Relaxed structures from a DFT study of a regular In-O bond near the interface of amorphous Al2O3 on amorphous InGaZnO4

They can include metastable forms and reference structures, such as a clean host or a free molecule. Learned potentials proposed many of the starting structures, and made any amorphous part.

A reaction's end (Al52Ga20H3In20NO158Zn20), relaxed in r2SCAN:
274
Lattice="11 0 0 0 11 0 0 0 25.6374" pbc="T T T"
O 7.607 9.486 0.236
O 0.303 9.922 0.249
Ga 8.308 3.745 0.332
In 2.588 3.948 0.505
Zn 6.952 0.249 0.69
Zn 3.584 0.539 0.691
O 5.733 7.181 0.655
Ga 5.714 5.298 1.09
O 8.996 5.321 1.09
In 3.606 7.516 1.083
O 1.419 7.722 1.132
In 9.442 9.1 1.079
O 5.888 3.225 1.187
In 10.975 6.145 1.17
O 3.86 5.389 1.315
O 3.11 2.203 1.639
O 9.081 2.654 1.632
O 3.377 9.8 1.585
Zn 10.984 2.889 1.658
O 0.414 0.97 1.761
Zn 1.502 9.649 1.845
O 0.948 4.46 2.172
O 5.825 0.284 2.334
O 9.677 7.529 2.529
O 8.827 10.576 2.529
Ga 5.83 2.105 2.583
O 6.424 5.549 2.872
Zn 8.474 5.799 2.951
Ga 10.401 0.302 3.136
O 4.353 7.698 3.086
Ga 2.879 2.02 3.436
Zn 8.874 2.844 3.546
O 0.434 9.718 3.489
In 4.323 9.883 3.475
O 1.096 6.703 3.678
O 7.174 2.056 3.854
O 4.628 2.679 3.893
Zn 5.027 4.69 3.994
Ga 1.359 4.86 3.961
Ga 10.777 7.963 3.958
O 2.934 0.349 4.139
In 7.45 10.917 4.225
O 9.364 4.54 4.25
Zn 2.915 7.112 4.255
In 6.087 7.333 4.298
O 1.656 2.993 4.351
O 10.111 1.452 4.538
O 6.073 9.4 4.459
O 3.231 5.18 4.55
O 7.979 6.917 5.004
Zn 1.628 10.177 5.023
O 2.997 8.832 5.1
Ga 5.752 2.4 5.512
O 6.201 4.212 5.548
Zn 0.127 2.908 5.644
O 8.821 10.096 5.605
O 10.718 8.121 5.747
O 0.856 4.885 5.871
O 6.655 0.906 6.022
In 8.302 5.006 5.956
O 5.091 6.802 6.111
In 2.801 4.038 6.348
O 4.137 2.313 6.544
In 9.799 0.528 6.698
Zn 0.33 6.523 6.71
In 8.746 8.248 6.653
O 0.883 10.746 6.729
In 3.932 8.3 6.9
Zn 2.736 0.897 7.059
O 9.737 2.631 7.059
O 1.508 2.522 7.157
O 9.45 6.281 7.345
O 4.168 10.395 7.295
Zn 5.659 5.364 7.366
O 1.812 7.639 7.559
O 7.458 4.483 7.807
O 7.024 8.813 7.764
Ga 0.853 9.238 7.835
In 6.421 10.861 7.778
O 3.991 4.491 8.026
O 8.465 0.447 8.377
In 8.097 2.618 8.523
Ga 4.359 2.688 8.489
O 10.155 8.902 8.456
O 6.046 1.921 8.633
In 0.294 3.09 8.773
Zn 8.593 5.606 9.002
O 4.174 8.284 9.02
O 3.293 1.175 9.084
Ga 3.852 10.203 9.179
O 5.938 6.081 9.274
O 1.955 9.746 9.308
O 10.923 1.161 9.52
Zn 2.269 7.538 9.53
O 9.556 3.964 9.601
In 6.27 8.124 9.58
O 5.627 10.366 9.818
O 1.739 3.898 10.018
Zn 1.612 0.498 10.06
Ga 10.069 7.959 10.077
O 8.345 7.167 10.211
Ga 4.706 5.261 10.343
O 0.514 6.865 10.322
In 9.355 0.212 10.44
O 4.561 3.376 10.393
Zn 5.981 1.776 10.621
O 7.935 1.968 10.593
O 3.214 6.378 10.77
H 6.832 10.485 10.969
Ga 2.87 2.978 11.202
O 10.185 9.372 11.282
N 7.684 10.431 11.549
In 9.252 3.14 11.626
In 1.257 5.344 11.613
O 2.188 1.351 11.67
O 3.355 9.331 11.828
H 7.787 9.465 11.842
Zn 7.518 6.379 11.938
O 5.449 5.896 12.01
Ga 4.22 7.484 11.981
O 5.849 8.455 12.016
O 5.22 1.239 12.284
O 0.057 3.664 12.286
H 7.566 0.007 12.379
Zn 4.909 10.352 12.387
O 8.174 4.685 12.461
O 10.089 1.074 12.558
O 2.865 4.197 12.556
Ga 0.909 1.232 12.97
O 8.303 7.892 13.132
Ga 9.92 8.944 13.055
Ga 2.288 9.087 13.329
Zn 4.367 4.903 13.44
O 3.281 7.32 13.527
O 0.594 8.232 13.491
Ga 5.928 2.052 13.742
O 0.618 5.598 13.664
O 7.784 2.187 13.766
Ga 6.665 8.451 13.804
O 1.502 10.731 13.884
O 5.902 3.863 14.036
Al 0.106 3.978 14.092
Al 7.774 4.084 14.068
O 6.216 10.21 14.09
O 0.912 2.408 14.347
O 9.537 9.988 14.52
Al 0.654 6.944 14.707
In 9.339 1.122 14.752
O 9.454 3.767 14.843
O 7.496 5.602 15.052
O 3.105 9.225 15.109
O 5.742 7.609 15.244
Al 3.656 7.502 15.341
O 5.338 1.466 15.422
O 4.147 5.687 15.365
O 10.193 7.243 15.627
Al 1.928 10.436 15.628
Al 6.199 10.94 15.698
O 3.084 3.38 15.822
Al 5.853 5.69 15.833
O 1.994 6.761 15.785
O 0.692 4.245 16.04
Al 9.827 9.009 15.99
Al 1.416 2.491 16.084
Al 2.48 5.031 16.093
Al 8.628 6.514 16.114
O 7.859 0.305 16.212
O 2.263 0.977 16.317
O 8.186 8.302 16.33
Al 4.606 2.77 16.448
O 0.454 9.677 16.381
O 10.541 1.862 16.495
Al 9.829 3.561 16.677
O 5.761 4.114 16.806
O 5.533 9.759 16.814
Al 6.526 8.24 16.948
O 8.089 2.795 17.243
O 8.952 5.13 17.203
O 3.986 7.656 17.306
O 6.719 6.411 17.358
Al 7.306 4.305 17.643
O 2.734 10.152 17.726
Al 7.922 1.135 17.776
O 2.542 5.189 17.866
Al 4.194 9.306 17.867
O 4.298 1.94 17.955
O 1.554 2.577 18.061
Al 0.986 9.581 18.097
Al 2.641 1.038 18.163
Al 2.748 6.863 18.338
O 10.338 3.511 18.506
O 6.5 0.533 18.647
O 1.391 7.939 18.557
O 10.22 9.099 18.622
Al 10.898 1.786 18.652
Al 1.181 4.293 18.672
O 6.773 8.507 18.724
O 0.884 0.212 18.843
O 9.335 0.812 18.775
O 0.147 5.741 18.908
Al 9.484 5.043 19.227
Al 7.231 6.793 19.159
O 7.492 4.74 19.344
O 8.969 6.831 19.326
Al 10.723 7.438 19.291
Al 5.131 1.511 19.489
O 4.571 9.34 19.646
Al 9.496 10.308 19.688
Al 6.398 9.971 19.805
O 3.347 0.881 19.909
O 3.474 6.737 19.954
O 5.967 6.388 20.345
O 1.904 4.237 20.366
O 0.466 1.927 20.457
O 6.011 2.801 20.462
O 8.005 10.181 20.531
Al 0.993 0.209 20.734
Al 6.174 4.623 20.798
Al 4.863 7.761 20.752
O 5.585 0.351 20.888
O 2.073 9.755 20.86
O 9.793 4.71 20.958
O 0.127 7.473 21.021
Al 3.767 10.461 20.966
Al 2.972 5.475 21.074
O 10.456 10.397 21.116
Al 1.32 2.995 21.501
O 6.223 8.77 21.47
O 4.403 4.574 21.642
Al 6.62 1.657 21.83
Al 0.08 5.782 21.834
Al 1.68 8.176 21.79
O 3.636 8.257 22.015
O 1.852 6.283 22.173
Al 7.608 9.613 22.156
O 8.287 2.341 22.26
O 7.21 4.861 22.308
Al 8.891 4.195 22.405
O 1.029 0.485 22.549
O 2.72 2.463 22.517
O 0.459 3.98 22.654
O 3.887 10.931 22.774
Al 4.169 3.378 22.931
Al 10.63 10.255 22.897
O 7.003 0.103 23.017
O 9.081 9.081 23.008
O 5.635 2.406 23.134
O 9.808 5.942 23.107
Al 2.497 0.863 23.328
O 0.789 8.868 23.289
O 5.048 6.44 23.592
Al 4.174 7.912 23.642
Al 6.602 5.762 23.72
Al 9.303 7.466 23.781
Al 5.37 10.83 23.755
Al 8.73 1.73 23.884
O 10.022 0.538 24.203
O 9.331 3.543 24.215
O 7.603 7.167 24.204
Al 0.115 3.943 24.349
O 5.391 9.124 24.262
O 4.085 3.484 24.697
O 2.856 8.052 24.768
O 2.17 0.546 24.987
Al 5.739 2.653 25.031
Al 1.071 8.4 25.024
O 6.711 4.604 25.1
O 5.217 0.819 25.231
O 7.525 1.952 25.189
O 1.02 5.16 25.216
O 10.291 7.673 25.243
Al 6.591 8.227 25.217
O 0.598 2.585 25.363
Al 0.465 0.753 25.528

A reaction's end (Al52Ga20H3In20NO158Zn20), relaxed in HSE06:
274
Lattice="11 0 0 0 11 0 0 0 25.6374" pbc="T T T"
O 7.593 9.47 0.232
O 0.268 9.911 0.234
Ga 8.296 3.74 0.316
In 2.589 3.95 0.497
Zn 6.896 0.224 0.648
O 5.709 7.187 0.624
Zn 3.575 0.538 0.676
Ga 5.695 5.308 1.074
O 8.999 5.311 1.067
In 10.968 6.131 1.143
In 3.592 7.523 1.057
O 1.404 7.709 1.105
In 9.42 9.083 1.072
O 5.872 3.224 1.177
O 3.843 5.401 1.283
O 3.08 2.208 1.627
O 9.06 2.668 1.63
Zn 10.968 2.877 1.627
O 3.352 9.787 1.562
O 0.384 0.953 1.74
Zn 1.479 9.646 1.816
O 0.926 4.452 2.169
O 5.744 0.291 2.259
O 9.681 7.514 2.504
Ga 5.815 2.087 2.561
O 8.824 10.534 2.555
O 6.4 5.563 2.856
Zn 8.458 5.777 2.92
Ga 10.392 0.288 3.127
O 4.352 7.704 3.058
Ga 2.877 2.007 3.423
In 4.317 9.885 3.431
Zn 8.846 2.813 3.546
O 0.432 9.709 3.474
O 1.105 6.691 3.663
O 7.15 1.991 3.837
O 4.625 2.661 3.879
Ga 1.367 4.849 3.947
Ga 10.787 7.948 3.922
Zn 5.03 4.673 3.99
O 2.928 0.33 4.104
O 9.29 4.524 4.247
Zn 2.923 7.099 4.223
In 6.069 7.35 4.286
In 7.473 10.899 4.258
O 1.671 2.983 4.353
O 6.075 9.413 4.386
O 10.107 1.446 4.522
O 3.231 5.165 4.544
O 7.942 6.929 5.001
Zn 1.629 10.157 5.008
O 3 8.817 5.079
Ga 5.74 2.372 5.501
O 6.191 4.182 5.538
Zn 0.122 2.89 5.641
O 8.826 10.106 5.641
O 10.695 8.096 5.705
O 0.852 4.866 5.846
In 8.254 5.028 5.936
O 6.658 0.9 6.042
O 5.088 6.809 6.096
In 2.789 3.998 6.319
O 4.136 2.284 6.535
In 8.753 8.235 6.629
In 9.809 0.504 6.743
Zn 0.32 6.512 6.676
O 0.881 10.721 6.726
In 3.904 8.287 6.875
Zn 2.739 0.881 7.068
O 9.757 2.582 7.084
O 1.506 2.511 7.163
O 9.433 6.274 7.309
O 4.162 10.374 7.276
Zn 5.629 5.346 7.359
O 1.796 7.633 7.548
O 7.046 8.813 7.73
O 7.458 4.47 7.79
Ga 0.859 9.231 7.849
In 6.447 10.858 7.794
O 3.97 4.454 7.983
O 8.471 0.456 8.413
O 10.165 8.879 8.45
In 8.101 2.615 8.52
Ga 4.36 2.672 8.479
O 6.048 1.919 8.666
In 0.299 3.055 8.783
Zn 8.61 5.6 8.973
O 4.16 8.255 8.975
O 3.308 1.155 9.085
Ga 3.863 10.177 9.144
O 5.911 6.065 9.272
O 1.97 9.739 9.309
Zn 2.261 7.522 9.52
In 6.257 8.099 9.501
O 10.933 1.145 9.561
O 9.566 3.959 9.58
O 5.643 10.28 9.769
O 1.71 3.904 10.027
Zn 1.634 0.483 10.084
Ga 10.055 7.969 10.082
O 8.336 7.157 10.194
O 0.502 6.878 10.347
O 4.54 3.396 10.387
Ga 4.699 5.279 10.384
In 9.353 0.253 10.506
O 7.951 2.013 10.611
Zn 5.995 1.88 10.662
O 3.217 6.406 10.786
H 6.819 10.486 10.914
Ga 2.848 2.998 11.201
O 10.14 9.373 11.297
N 7.648 10.448 11.529
In 9.252 3.207 11.615
In 1.253 5.363 11.625
O 2.176 1.375 11.686
H 7.758 9.482 11.812
Zn 7.51 6.406 11.945
O 3.346 9.348 11.871
O 5.442 5.919 12.024
Ga 4.211 7.509 12.011
O 5.83 8.472 12.076
O 5.257 1.247 12.302
O 0.038 3.708 12.297
H 7.48 0.002 12.362
Zn 4.908 10.363 12.425
O 2.871 4.23 12.534
O 8.148 4.699 12.472
O 10.095 1.092 12.592
Ga 0.914 1.241 13.003
O 8.284 7.905 13.149
Ga 9.899 8.941 13.072
Ga 2.276 9.095 13.361
Zn 4.362 4.914 13.458
O 0.578 8.245 13.512
O 3.268 7.33 13.552
O 0.64 5.611 13.68
Ga 5.935 2.058 13.777
O 7.785 2.206 13.815
Ga 6.652 8.468 13.83
O 1.5 10.742 13.916
O 5.896 3.869 14.045
Al 0.101 4 14.103
Al 7.77 4.097 14.084
O 6.219 10.229 14.125
O 0.939 2.452 14.343
O 9.527 9.99 14.537
Al 0.65 6.954 14.723
In 9.318 1.112 14.764
O 9.454 3.819 14.85
O 7.479 5.607 15.074
O 3.09 9.228 15.133
O 5.737 7.616 15.268
O 5.329 1.476 15.448
O 4.137 5.695 15.381
Al 3.641 7.505 15.361
O 10.178 7.245 15.629
Al 1.918 10.438 15.661
Al 6.191 10.951 15.731
O 3.076 3.39 15.842
O 1.983 6.766 15.809
Al 5.841 5.698 15.852
Al 9.818 9.006 15.997
Al 1.402 2.505 16.089
O 0.686 4.256 16.062
Al 2.467 5.037 16.111
Al 8.616 6.516 16.126
O 7.85 0.316 16.232
O 2.242 0.989 16.33
O 8.181 8.3 16.351
O 0.438 9.675 16.397
O 10.52 1.876 16.461
Al 4.593 2.78 16.469
Al 9.82 3.571 16.676
O 5.75 4.121 16.82
O 5.524 9.761 16.832
Al 6.514 8.239 16.96
O 8.944 5.139 17.218
O 8.082 2.81 17.251
O 3.97 7.661 17.316
O 6.708 6.411 17.372
Al 7.298 4.319 17.648
O 2.714 10.157 17.72
Al 7.915 1.153 17.787
O 2.528 5.195 17.881
Al 4.176 9.31 17.868
O 4.279 1.946 17.968
O 1.533 2.58 18.068
Al 0.969 9.582 18.111
Al 2.624 1.045 18.169
Al 2.73 6.869 18.343
O 10.329 3.516 18.506
O 1.376 7.943 18.57
O 10.21 9.101 18.634
O 6.49 0.546 18.651
Al 10.892 1.797 18.672
Al 1.161 4.3 18.67
O 6.748 8.501 18.734
O 0.871 0.216 18.849
O 9.332 0.824 18.775
O 0.132 5.746 18.916
Al 9.47 5.051 19.227
Al 7.219 6.791 19.169
O 7.476 4.748 19.349
O 8.955 6.834 19.331
Al 10.706 7.441 19.3
Al 5.116 1.51 19.493
O 4.553 9.348 19.643
Al 9.488 10.318 19.686
Al 6.382 9.974 19.806
O 3.334 0.875 19.908
O 3.469 6.74 19.952
O 1.89 4.243 20.364
O 5.958 6.391 20.357
O 0.461 1.929 20.463
O 5.993 2.807 20.46
O 7.993 10.184 20.517
Al 0.978 0.21 20.739
Al 4.854 7.767 20.746
Al 6.159 4.626 20.802
O 5.574 0.357 20.887
O 2.051 9.754 20.856
O 9.779 4.709 20.955
O 0.109 7.473 21.026
Al 3.745 10.453 20.96
Al 2.961 5.481 21.069
O 10.438 10.407 21.117
Al 1.313 3.003 21.498
O 6.209 8.788 21.458
O 4.385 4.574 21.642
Al 6.609 1.669 21.82
Al 0.068 5.779 21.826
Al 1.661 8.176 21.785
O 3.622 8.268 22.002
Al 7.598 9.622 22.141
O 8.27 2.349 22.25
O 1.838 6.289 22.161
O 7.195 4.861 22.309
Al 8.877 4.203 22.402
O 1.012 0.481 22.547
O 2.702 2.462 22.519
O 0.451 3.986 22.646
O 3.865 10.934 22.758
Al 4.155 3.373 22.923
Al 10.612 10.253 22.892
O 6.998 0.112 23.003
O 9.062 9.079 22.994
O 5.62 2.405 23.124
O 9.793 5.94 23.096
Al 2.478 0.859 23.323
O 0.768 8.866 23.28
O 5.045 6.463 23.573
Al 4.162 7.928 23.627
Al 6.586 5.767 23.715
Al 5.357 10.842 23.717
Al 9.292 7.466 23.765
Al 8.709 1.73 23.868
O 9.997 0.534 24.185
O 9.317 3.542 24.2
O 7.593 7.168 24.189
O 5.383 9.139 24.24
Al 0.102 3.925 24.336
O 4.074 3.486 24.686
O 2.842 8.056 24.752
O 2.149 0.535 24.978
Al 5.726 2.655 25.019
Al 1.051 8.397 25.011
O 6.695 4.614 25.099
O 5.197 0.823 25.193
O 7.509 1.958 25.172
O 1.013 5.124 25.216
O 10.276 7.667 25.228
Al 6.574 8.226 25.189
O 0.566 2.563 25.342
Al 0.441 0.741 25.509

A reaction's end (Al52Ga20H3In20NO158Zn20), relaxed in HSE06:
274
Lattice="11 0 0 0 11 0 0 0 25.6374" pbc="T T T"
O 7.59 9.467 0.227
O 0.274 9.914 0.236
Ga 8.308 3.757 0.309
In 2.592 3.958 0.487
O 5.707 7.191 0.63
Zn 6.924 0.23 0.661
Zn 3.558 0.55 0.679
Ga 5.696 5.311 1.07
O 8.992 5.331 1.074
In 3.59 7.522 1.064
O 1.404 7.715 1.114
In 9.421 9.082 1.054
O 5.856 3.23 1.172
In 10.965 6.139 1.151
O 3.845 5.402 1.283
O 3.071 2.22 1.63
O 9.088 2.686 1.613
Zn 10.995 2.891 1.622
O 3.354 9.806 1.575
O 0.396 0.964 1.732
Zn 1.477 9.649 1.823
O 0.929 4.476 2.178
O 5.812 0.291 2.316
O 9.673 7.534 2.513
O 8.816 10.568 2.489
Ga 5.824 2.109 2.564
O 6.393 5.571 2.854
Zn 8.452 5.807 2.927
Ga 10.38 0.296 3.094
O 4.317 7.702 3.068
Ga 2.862 2.028 3.428
Zn 8.859 2.858 3.521
O 0.42 9.726 3.479
In 4.287 9.883 3.456
O 1.087 6.716 3.691
O 7.175 2.048 3.811
O 4.615 2.672 3.872
Ga 10.766 7.973 3.942
Zn 5.011 4.683 3.979
Ga 1.366 4.873 3.957
O 2.914 0.35 4.104
In 7.401 10.911 4.144
O 9.307 4.552 4.255
Zn 2.902 7.12 4.26
In 6.039 7.344 4.286
O 1.655 3.007 4.356
O 6.039 9.399 4.404
O 10.119 1.456 4.495
O 3.224 5.184 4.557
O 7.92 6.936 4.996
Zn 1.623 10.184 5.016
O 2.994 8.843 5.106
Ga 5.708 2.402 5.501
O 6.179 4.204 5.524
O 8.767 10.077 5.518
Zn 0.12 2.95 5.655
O 10.672 8.126 5.729
O 6.586 0.879 5.935
O 0.857 4.9 5.867
In 8.236 5.041 5.931
O 5.074 6.844 6.117
In 2.787 4.034 6.353
In 9.777 0.524 6.53
O 4.122 2.32 6.553
In 8.707 8.257 6.614
Zn 0.298 6.538 6.698
O 0.843 10.746 6.715
In 3.899 8.318 6.913
O 9.739 2.573 7.05
Zn 2.728 0.933 7.105
O 1.485 2.529 7.165
O 9.403 6.31 7.316
O 4.156 10.411 7.289
Zn 5.633 5.405 7.386
O 1.791 7.677 7.559
In 6.372 10.842 7.679
O 7.437 4.478 7.777
O 7.041 8.828 7.793
Ga 0.84 9.272 7.859
O 3.988 4.497 7.984
O 8.439 0.408 8.202
In 8.092 2.606 8.475
Ga 4.405 2.717 8.514
O 10.14 8.942 8.496
O 6.072 1.897 8.579
In 0.277 2.994 8.801
Zn 8.564 5.609 8.972
O 4.199 8.34 9.02
O 3.3 1.198 9.115
Ga 3.869 10.25 9.177
O 5.954 6.123 9.295
O 1.976 9.774 9.296
O 9.536 3.943 9.54
Zn 2.302 7.523 9.519
In 6.281 8.166 9.619
O 10.863 1.134 9.685
O 5.668 10.428 9.797
O 1.717 3.826 10.016
Ga 10.139 7.872 10.077
In 9.245 10.913 10.084
Zn 1.569 0.448 10.153
O 0.558 6.749 10.241
O 8.398 7.137 10.233
O 4.589 3.416 10.35
Ga 4.761 5.281 10.4
Zn 6.116 1.351 10.53
O 8.032 1.832 10.504
O 3.263 6.402 10.768
Ga 2.938 2.959 11.145
O 10.392 9.302 11.2
In 9.221 3.129 11.522
In 1.273 5.279 11.587
O 2.232 1.358 11.696
H 7.526 9.688 11.725
O 3.356 9.335 11.892
N 8.235 10.391 11.909
Zn 7.559 6.347 11.97
Ga 4.226 7.519 11.996
O 5.887 8.5 11.964
O 5.474 5.94 12.051
H 7.737 0.159 12.346
O 5.282 1.216 12.254
O 10.988 3.646 12.268
O 8.149 4.608 12.446
Zn 4.934 10.345 12.42
O 2.902 4.187 12.495
H 9.841 0.354 12.552
O 10.23 1.174 12.87
Ga 9.695 9.054 12.926
Ga 1.132 1.276 13.126
O 8.29 7.782 13.215
Ga 2.242 9.065 13.367
Zn 4.368 4.902 13.452
O 3.282 7.308 13.532
O 0.513 8.299 13.507
O 0.632 5.585 13.624
Ga 5.94 2.032 13.728
O 7.796 2.15 13.826
Ga 6.676 8.446 13.801
O 5.901 3.834 14.02
O 1.578 10.745 13.972
Al 0.069 3.988 14.053
Al 7.774 4.045 14.075
O 6.182 10.18 14.118
O 1.032 2.541 14.373
O 9.537 10.013 14.531
Al 0.639 6.955 14.642
In 9.271 1.112 14.94
O 9.466 3.778 14.857
O 7.489 5.555 15.071
O 3.102 9.189 15.137
O 5.761 7.596 15.249
Al 3.639 7.478 15.347
O 5.311 1.461 15.412
O 4.148 5.68 15.378
O 10.196 7.188 15.608
O 1.97 6.743 15.747
Al 1.963 10.402 15.723
Al 6.153 10.93 15.711
Al 5.853 5.69 15.849
O 3.084 3.4 15.878
Al 9.861 8.952 15.905
Al 1.429 2.524 16.131
O 0.674 4.26 16.136
Al 2.459 5.045 16.121
Al 8.629 6.493 16.1
O 7.796 0.294 16.273
O 2.244 0.988 16.344
O 8.216 8.282 16.334
O 0.442 9.648 16.408
O 10.55 1.877 16.498
Al 4.606 2.767 16.464
Al 9.871 3.597 16.69
O 5.766 4.105 16.812
O 5.522 9.74 16.83
Al 6.549 8.238 16.944
O 8.95 5.13 17.22
O 8.097 2.784 17.251
O 3.96 7.637 17.315
O 6.717 6.408 17.364
Al 7.315 4.298 17.637
O 2.712 10.135 17.699
Al 7.892 1.142 17.823
O 2.528 5.204 17.89
Al 4.177 9.283 17.864
O 4.292 1.927 17.967
O 1.546 2.577 18.093
Al 0.951 9.564 18.126
Al 2.627 1.036 18.177
Al 2.737 6.865 18.366
O 10.331 3.51 18.527
O 1.381 7.931 18.591
O 6.478 0.528 18.68
Al 10.894 1.789 18.676
Al 1.161 4.302 18.669
O 6.763 8.498 18.727
O 10.225 9.091 18.69
O 9.331 0.812 18.782
O 0.88 0.209 18.853
O 0.129 5.74 18.939
Al 9.468 5.041 19.243
Al 7.221 6.785 19.157
O 7.477 4.726 19.343
Al 10.703 7.432 19.322
O 8.952 6.819 19.351
Al 5.108 1.492 19.506
O 4.554 9.33 19.643
Al 9.483 10.312 19.705
Al 6.38 9.958 19.814
O 3.338 0.855 19.91
O 3.476 6.732 19.971
O 5.963 6.38 20.349
O 1.894 4.241 20.368
O 0.461 1.92 20.471
O 5.99 2.79 20.47
O 7.987 10.186 20.533
Al 0.976 0.203 20.746
Al 6.164 4.615 20.794
Al 4.86 7.753 20.752
O 5.566 0.339 20.908
O 2.046 9.747 20.865
O 9.777 4.697 20.97
O 0.105 7.462 21.048
Al 3.747 10.431 20.973
Al 2.964 5.471 21.08
O 10.432 10.414 21.134
Al 1.317 2.998 21.496
O 6.215 8.771 21.461
O 4.392 4.566 21.647
Al 6.606 1.651 21.827
Al 0.072 5.767 21.837
Al 1.659 8.169 21.793
O 3.628 8.279 22.004
O 1.847 6.287 22.173
Al 7.596 9.615 22.153
O 8.265 2.341 22.258
O 7.191 4.854 22.31
Al 8.869 4.192 22.407
O 2.708 2.453 22.514
O 1.012 0.476 22.557
O 0.467 3.987 22.65
O 3.865 10.928 22.774
Al 4.16 3.36 22.921
Al 10.613 10.251 22.902
O 7.002 0.104 23.019
O 9.064 9.075 23.004
O 5.617 2.382 23.135
O 9.799 5.928 23.112
Al 2.479 0.857 23.325
O 0.771 8.864 23.288
O 5.045 6.468 23.576
Al 4.161 7.933 23.631
Al 6.584 5.766 23.711
Al 5.357 10.847 23.734
Al 9.295 7.459 23.767
Al 8.704 1.723 23.875
O 9.996 0.534 24.196
O 9.319 3.539 24.202
O 7.594 7.165 24.188
O 5.382 9.14 24.244
Al 0.103 3.935 24.335
O 4.077 3.483 24.683
O 2.845 8.058 24.76
O 2.148 0.538 24.98
Al 5.725 2.648 25.026
Al 1.055 8.399 25.016
O 6.701 4.618 25.1
O 5.202 0.817 25.223
O 7.509 1.96 25.183
O 1.01 5.133 25.222
O 10.279 7.666 25.231
Al 6.572 8.223 25.188
O 0.578 2.572 25.336
Al 0.442 0.747 25.505
